Relaxed crystal structures

FePd3 (R-3m), relaxed in r2SCAN:
{"group": "R-3m", "cell": {"a": 5.482, "c": 19.919}, "sites": [["Fe", "3a", 0, 0, 0], ["Fe", "6c", 0, 0, 0.2205], ["Pd", "9e", 0.5, 0, 0], ["Pd", "18h", 0.5021, 0.4979, 0.2221]]}

FePd3 (Pmmn), relaxed in r2SCAN:
{"group": "Pmmn", "origin": 1, "cell": {"a": 5.508, "b": 4.412, "c": 4.734}, "sites": [["Fe", "2a", 0, 0, 0.671], ["Pd", "2b", 0, 0.5, 0.3367], ["Pd", "4f", 0.249, 0, 0.1715]]}

FePd3 (R-3m), relaxed in r2SCAN:
{"group": "R-3m", "cell": {"a": 5.472, "c": 26.637}, "sites": [["Fe", "6c", 0, 0, 0.1261], ["Fe", "6c", 0, 0, 0.2907], ["Pd", "18h", 0.5021, 0.4979, 0.1251], ["Pd", "18h", 0.5001, 0.4999, 0.2916]]}
